Relaxed crystal structures

HfPt5As (P4/mmm), relaxed in r2SCAN:
{"group": "P4/mmm", "cell": {"a": 4.015, "c": 7.186}, "sites": [["Hf", "1a", 0, 0, 0], ["Pt", "1c", 0.5, 0.5, 0], ["Pt", "4i", 0, 0.5, 0.2768], ["As", "1d", 0.5, 0.5, 0.5]]}

Pt5CuBe (P4/mmm), relaxed in r2SCAN:
{"group": "P4/mmm", "cell": {"a": 3.858, "c": 6.656}, "sites": [["Cu", "1a", 0, 0, 0], ["Pt", "1c", 0.5, 0.5, 0], ["Pt", "4i", 0, 0.5, 0.2957], ["Be", "1d", 0.5, 0.5, 0.5]]}

LaPt5Sn (R-3m), relaxed in r2SCAN:
{"group": "R-3m", "cell": {"a": 5.401, "c": 31.235}, "sites": [["La", "3a", 0, 0, 0], ["La", "3b", 0, 0, 0.5], ["Pt", "6c", 0, 0, 0.1657], ["Pt", "6c", 0, 0, 0.3117], ["Pt", "18h", 0.8339, 0.1661, 0.0936], ["Sn", "6c", 0, 0, 0.3947]]}

CePt5Sb (R-3m), relaxed in r2SCAN:
{"group": "R-3m", "cell": {"a": 5.377, "c": 31.078}, "sites": [["Ce", "3a", 0, 0, 0], ["Ce", "3b", 0, 0, 0.5], ["Pt", "6c", 0, 0, 0.1657], ["Pt", "6c", 0, 0, 0.3159], ["Pt", "18h", 0.8338, 0.1662, 0.0917], ["Sb", "6c", 0, 0, 0.3972]]}

CePt5Pb (R-3), relaxed in r2SCAN:
{"group": "R-3", "cell": {"a": 5.412, "c": 31.53}, "sites": [["Ce", "3a", 0, 0, 0], ["Ce", "3b", 0, 0, 0.5], ["Pt", "6c", 0, 0, 0.1661], ["Pt", "6c", 0, 0, 0.3088], ["Pt", "18f", 0.8631, 0.1945, 0.0956], ["Pb", "6c", 0, 0, 0.3928]]}

NiPt5Cu (Amm2), relaxed in r2SCAN:
{"group": "Amm2", "cell": {"a": 3.828, "b": 3.842, "c": 27.092}, "sites": [["Ni", "2a", 0, 0, 0], ["Pt", "2b", 0.5, 0, 0.5003], ["Cu", "2a", 0, 0, 0.5688], ["Pt", "2b", 0.5, 0, 0.0683], ["Pt", "2a", 0, 0, 0.137], ["Ni", "2b", 0.5, 0, 0.6364], ["Pt", "2a", 0, 0, 0.7092], ["Pt", "2b", 0.5, 0, 0.2079], ["Cu", "2b", 0.5, 0, 0.7804], ["Pt", "2a", 0, 0, 0.2803], ["Pt", "2a", 0, 0, 0.8512], ["Pt", "2b", 0.5, 0, 0.3529], ["Pt", "2a", 0, 0, 0.4266], ["Pt", "2b", 0.5, 0, 0.9303]]}

CoNiPt5 (Amm2), relaxed in r2SCAN:
{"group": "Amm2", "cell": {"a": 3.825, "b": 3.847, "c": 27.113}, "sites": [["Ni", "2a", 0, 0, 0], ["Pt", "2b", 0.5, 0, 0.5002], ["Co", "2a", 0, 0, 0.5684], ["Pt", "2b", 0.5, 0, 0.0678], ["Pt", "2a", 0, 0, 0.1365], ["Ni", "2b", 0.5, 0, 0.635], ["Pt", "2a", 0, 0, 0.7091], ["Pt", "2b", 0.5, 0, 0.2078], ["Co", "2b", 0.5, 0, 0.78], ["Pt", "2a", 0, 0, 0.2801], ["Pt", "2a", 0, 0, 0.8511], ["Pt", "2b", 0.5, 0, 0.3519], ["Pt", "2a", 0, 0, 0.4262], ["Pt", "2b", 0.5, 0, 0.93]]}
